Relaxed surfaces of SrSc6Hf7N14 (R-3)

Miller indices refer to the conventional cell with roughly a = 8.5 Å, c = 15.8 Å. A slab's termination, or an adsorbate's site, needn't be the most stable one. Unless it was free, the lattice is the bulk crystal's, which may come from another functional.

A (3-1-24) slab (35 Hf, 70 N, 30 Sc and 5 Sr atoms), relaxed in r2SCAN:
140
Lattice="7.2192 0 0 -2.8339 20.1733 0 0 0 24.8289" pbc="T T F"
Sr 1.555 18.762 7.232
N 6.491 5.08 7.699
N 0.74 16.432 7.834
N 5.187 0.904 7.87
N 0.756 2.194 7.919
N 3.7 3.669 7.94
N 2.28 6.553 7.927
N 5.077 7.948 7.928
N 0.847 9.408 7.912
N 3.655 10.801 7.891
Hf 1.54 11.547 7.946
N -0.612 12.267 7.907
N 2.218 13.676 7.884
N -2.038 15.145 7.916
N 3.872 18.018 7.862
N -0.759 19.501 7.869
Hf 0.112 0.083 8
Sc 2.929 1.537 7.991
Hf 5.853 2.936 7.997
Sc 1.521 4.371 7.973
Hf 4.4 5.817 7.997
Sc 0.069 7.251 7.96
Hf 2.982 8.681 8.033
Sc -1.379 10.106 7.982
Sc 4.418 12.961 7.98
Hf 0.092 14.415 8.005
Sc 2.984 15.787 7.961
Hf -1.352 17.293 7.995
N 1.509 11.558 9.958
N 0.036 0.025 10.069
Hf 5.079 0.707 10.146
N 2.974 1.477 10.124
N 5.799 2.781 10.083
N 1.657 4.329 10.149
N 4.271 5.829 10.086
N 0.133 7.372 10.129
N 2.957 8.68 10.114
N -1.337 10.122 10.135
N 4.432 13.004 10.132
N 0.073 14.418 10.088
N 2.999 15.894 10.092
Sc 0.857 16.635 10.138
N -1.345 17.31 10.061
Hf 3.642 18.048 10.083
N 1.571 18.767 10.128
Sc -0.555 19.478 10.14
Sc 0.827 2.202 10.209
Hf 3.675 3.617 10.208
Sr -0.638 5.083 10.208
Hf 2.219 6.511 10.216
Sc 5.158 7.985 10.217
Hf 0.791 9.402 10.193
Sc 3.739 10.85 10.194
Hf -0.669 12.262 10.18
Sc 2.279 13.737 10.173
Hf -2.093 15.142 10.177
N 3.721 18.066 12.209
Sc 0.074 0.049 12.365
N 5.125 0.748 12.371
Hf 2.968 1.479 12.414
N 3.702 3.634 12.435
Hf 1.556 4.36 12.432
N 5.165 7.95 12.444
Sc 2.998 8.658 12.433
N 0.79 9.257 12.41
Hf -1.326 10.109 12.422
N 3.855 10.797 12.441
Sr 1.551 11.566 12.414
N -0.752 12.334 12.388
Hf 4.429 13.023 12.407
N 2.312 13.875 12.419
Sc 0.105 14.474 12.396
N -2.062 15.182 12.384
Hf 2.998 15.917 12.365
N 0.838 16.619 12.378
Sc -1.309 17.337 12.355
Hf 1.546 18.771 12.396
N -0.6 19.497 12.394
N 0.812 2.211 12.458
Sc 5.863 2.91 12.464
Sc 4.412 5.795 12.473
N 2.264 6.513 12.451
Hf 0.104 7.214 12.464
N -0.618 5.066 12.619
Sc 5.109 0.756 14.619
Hf 3.771 10.87 14.649
Sc -0.636 12.282 14.635
Hf 2.312 13.73 14.635
Sc -2.055 15.146 14.612
Hf 0.883 16.621 14.613
Sr 3.741 18.049 14.62
Hf -0.573 19.515 14.621
N 0.138 0.178 14.746
N 2.962 1.481 14.705
Hf 0.858 2.252 14.683
Sc 3.657 3.654 14.689
N 1.532 4.365 14.701
Hf -0.54 5.084 14.746
Sc 2.246 6.497 14.691
N 0.103 7.237 14.737
Hf 5.196 7.99 14.652
N 3.03 8.714 14.741
Sc 0.823 9.395 14.656
N -1.329 10.128 14.696
N 4.439 13.01 14.694
N 0.146 14.452 14.715
N 2.97 15.759 14.7
N -1.168 17.303 14.743
N 1.445 18.803 14.679
N 5.9 2.934 14.76
N 4.448 5.822 14.768
N 1.594 11.574 14.871
Hf 0.083 0.022 16.832
Sc 3.008 1.421 16.838
Hf 5.825 2.875 16.829
Hf 4.454 5.839 16.833
Hf 3.011 8.717 16.824
Sc -1.315 10.171 16.848
Sc 4.482 13.026 16.847
Hf 0.121 14.451 16.796
Hf -1.297 17.315 16.832
N 5.181 0.764 16.909
Sc 0.119 7.345 16.868
N 5.141 7.987 16.913
N 0.885 9.456 16.945
N 3.715 10.865 16.922
Hf 1.563 11.584 16.883
N -0.552 12.33 16.938
N 2.256 13.724 16.917
N -1.974 15.184 16.901
Sc 3.033 15.881 16.869
N 0.823 16.579 16.902
Sc 1.581 18.761 16.856
N -0.597 19.463 16.889
N 0.75 2.054 16.959
N 3.862 3.631 16.96
N 6.449 5.114 16.967
N 2.362 6.699 16.994
N 3.831 18.052 17.13
Sr 1.548 4.37 17.597

A (2-1-13) slab (28 Hf, 56 N, 24 Sc and 4 Sr atoms), relaxed in r2SCAN with the first 40 atoms held:
112
Lattice="7.2192 0 0 2.1926 13.873 0 0 0 28.5371" pbc="T T F"
Hf 5.119 13.804 11.976
N 0.788 0.649 12.102
Sc 5.832 1.342 12.193
N 3.602 1.935 12.278
Hf 1.497 2.768 12.437
N 6.7 3.462 12.558
Sr 4.385 4.205 12.674
N 2.07 4.947 12.791
Hf 7.274 5.642 12.912
N 5.169 6.475 13.071
Sc 2.939 7.067 13.156
N 7.982 7.76 13.247
Hf 5.845 8.478 13.373
N 3.699 9.187 13.523
Sc 8.749 9.892 13.605
N 6.548 10.624 13.589
Hf 4.392 11.316 13.868
N 2.254 12.035 14.001
Sc 7.297 12.752 14.082
N 5.107 13.431 14.204
Hf 0.776 0.281 14.333
N 5.856 1.004 14.461
Sc 3.666 1.683 14.583
N 1.49 2.401 14.665
Hf 6.571 3.119 14.798
N 4.415 3.811 15.076
Sc 2.214 4.543 15.06
N 7.264 5.248 15.143
Hf 5.119 5.957 15.293
N 2.981 6.675 15.418
Sc 8.025 7.368 15.509
N 5.794 7.96 15.594
Hf 3.69 8.794 15.753
N 1.674 9.488 15.875
Sr 6.578 10.23 15.991
N 4.263 10.973 16.107
Hf 2.247 11.667 16.229
N 7.362 12.5 16.388
Sc 5.131 13.093 16.473
N 2.956 13.786 16.564
Hf 5.734 2.362 7.844
N 3.782 3.023 7.93
Sc 1.58 3.641 8.042
N 6.505 4.261 8.097
Hf 4.388 5.064 8.318
N 2.231 5.686 8.355
Sr 4.374 12.208 8.547
Sc 7.27 6.381 8.554
N 5.077 7.121 8.581
Hf 2.937 7.793 8.826
N 8.03 8.506 8.847
Sc 5.833 9.151 9.004
N 3.585 9.812 8.99
Hf 8.734 10.574 9.293
N 6.702 11.336 9.253
N 2.1 12.703 9.572
Hf 7.334 13.371 9.663
N 2.96 0.366 9.824
Sc 0.75 0.96 9.881
N 5.778 1.751 9.868
Hf 3.602 2.357 10.031
N 1.522 3.161 10.182
Sc 6.6 3.881 10.345
N 4.348 4.657 10.291
Hf 2.186 5.291 10.589
N 7.283 6.018 10.695
Sc 5.124 6.746 10.84
N 2.92 7.43 10.894
Hf 7.976 8.12 11.065
N 5.842 8.869 11.144
Sc 3.703 9.591 11.284
N 8.717 10.252 11.347
Hf 6.486 10.991 11.481
N 4.418 11.67 11.702
Sc 2.281 12.383 11.75
N 7.265 13.104 11.798
Hf 5.859 0.625 16.712
N 3.695 1.343 16.86
Sc 1.458 2.069 16.912
N 6.546 2.764 16.977
Hf 4.473 3.456 17.184
N 2.241 4.169 17.317
Sc 7.264 4.857 17.381
N 5.122 5.57 17.515
Hf 2.982 6.296 17.592
N 8.034 7.018 17.773
Sc 5.839 7.705 17.834
N 3.666 8.409 17.958
Hf 1.552 9.137 18.07
N 6.586 9.843 18.435
Sc 4.413 10.627 18.436
N 2.252 11.279 18.521
N 5.178 12.793 18.665
Sc 3.042 13.466 18.692
N 5.776 0.2 18.878
Hf 3.635 0.992 18.914
Hf 7.313 12.052 18.858
N 1.644 1.663 19.155
N 4.26 3.116 19.401
Hf 2.241 3.847 19.376
Sc 5.137 5.261 19.644
N 7.377 4.626 19.666
N 2.936 5.89 19.81
Hf 7.998 6.654 19.844
Sr 6.568 2.269 19.995
N 5.909 7.309 20.074
Sc 3.722 7.978 20.09
N 1.545 8.666 20.27
Hf 6.477 9.499 20.447
N 4.391 9.938 20.508
Sc 2.253 10.587 20.637
N 7.524 11.269 20.749

A (10-11) slab (28 Hf, 56 N, 24 Sc and 4 Sr atoms), relaxed in r2SCAN:
112
Lattice="7.2192 0 0 -2.8339 13.7563 0 0 0 28.7778" pbc="T T F"
Sr -2.743 13.611 7.221
N 4.577 5.955 8.112
N -0.569 12.818 8.093
Hf 1.394 12.281 8.33
Hf -0.742 5.305 8.374
N 3.623 11.587 8.494
N 1.357 4.69 8.55
Sc 3.536 4.255 8.717
Sc -1.444 11.009 8.832
N 5.836 3.502 9.018
N 0.831 10.358 8.999
Hf 0.801 2.85 9.33
Hf 2.948 9.753 9.311
N 2.857 2.166 9.445
N 5.064 9.028 9.45
Sc 5.052 1.531 9.618
Sc 0.068 8.424 9.745
N 0.05 0.806 9.832
Hf 4.35 7.027 9.888
N 2.227 7.736 9.927
Hf 2.163 0.132 9.976
N -0.684 6.27 10.258
N 1.477 13.137 10.261
Sc 1.503 5.685 10.529
Sc 3.681 12.54 10.542
N 3.642 4.952 10.798
N -1.377 11.817 10.832
Hf 5.768 4.234 11.127
Hf 0.757 11.132 11.126
N 0.713 3.541 11.303
N 2.914 10.43 11.294
Sc 2.921 2.887 11.557
Sc 5.102 9.754 11.574
N 5.08 2.219 11.758
N 0.059 9.097 11.79
Hf -0.009 1.5 12.014
Hf 2.216 8.383 12.041
N 2.156 0.775 12.074
N 4.352 7.655 12.073
Sc 4.351 0.16 12.434
Sc -0.68 7.035 12.459
N 1.504 6.382 12.71
N 3.689 13.253 12.708
Hf 3.647 5.701 12.925
Hf -1.379 12.575 12.927
N 5.791 5.01 13.198
N 0.766 11.885 13.207
Sc 0.753 4.343 13.439
Sc 2.946 11.23 13.442
N 2.97 3.788 13.646
N -2.053 10.663 13.652
Hf 5.076 2.978 13.905
Hf 0.055 9.85 13.919
N -0.12 2.302 14.111
N 2.076 9.182 14.119
Sr 2.189 1.603 14.378
Sr 4.389 8.48 14.4
N 4.502 0.901 14.659
N -0.521 7.781 14.667
Hf 6.523 0.233 14.859
Hf 1.502 7.105 14.872
N 3.608 6.295 15.132
N -1.422 13.176 15.126
Sc 5.825 5.74 15.338
Sc 0.798 12.609 15.336
N 0.787 5.073 15.58
N 2.978 11.954 15.571
Hf 2.93 4.382 15.853
Hf -2.096 11.265 15.851
N 5.074 3.701 16.067
N 0.055 10.586 16.07
Sc 0.039 3.048 16.319
Sc 2.227 9.923 16.344
Hf 4.362 1.7 16.737
N 2.226 2.428 16.705
N 4.422 9.308 16.704
Hf -0.632 8.583 16.764
N 6.519 0.986 16.988
N 1.498 7.864 17.02
Sc 1.475 0.329 17.204
Sc 3.657 7.196 17.221
N 5.865 6.542 17.475
N 0.83 13.409 17.483
Hf 0.81 5.849 17.65
Hf 2.987 12.708 17.652
N -2.098 12.022 17.946
N 2.936 5.131 17.98
Sc 5.075 4.398 18.249
Sc 0.063 11.3 18.236
N 0.042 3.813 18.52
N 2.267 10.702 18.516
Hf 4.415 9.95 18.802
N 4.351 2.347 18.851
Hf 2.228 3.056 18.889
N -0.691 9.277 18.946
Sc 6.51 1.659 19.033
Sc 1.526 8.552 19.159
N 1.514 1.055 19.328
N 3.721 7.917 19.333
Hf -1.442 7.233 19.448
Hf 3.63 0.33 19.467
N 0.742 6.581 19.76
N 2.913 13.481 19.778
Sc -2.031 12.831 19.946
Sc 3.042 5.828 20.061
N 5.221 5.393 20.228
N 0.121 12.252 20.284
Hf 0.101 4.778 20.404
Hf 2.35 11.558 20.448
N 2.001 4.128 20.666
N 4.313 11.022 20.684
Sr -0.733 10.228 21.557
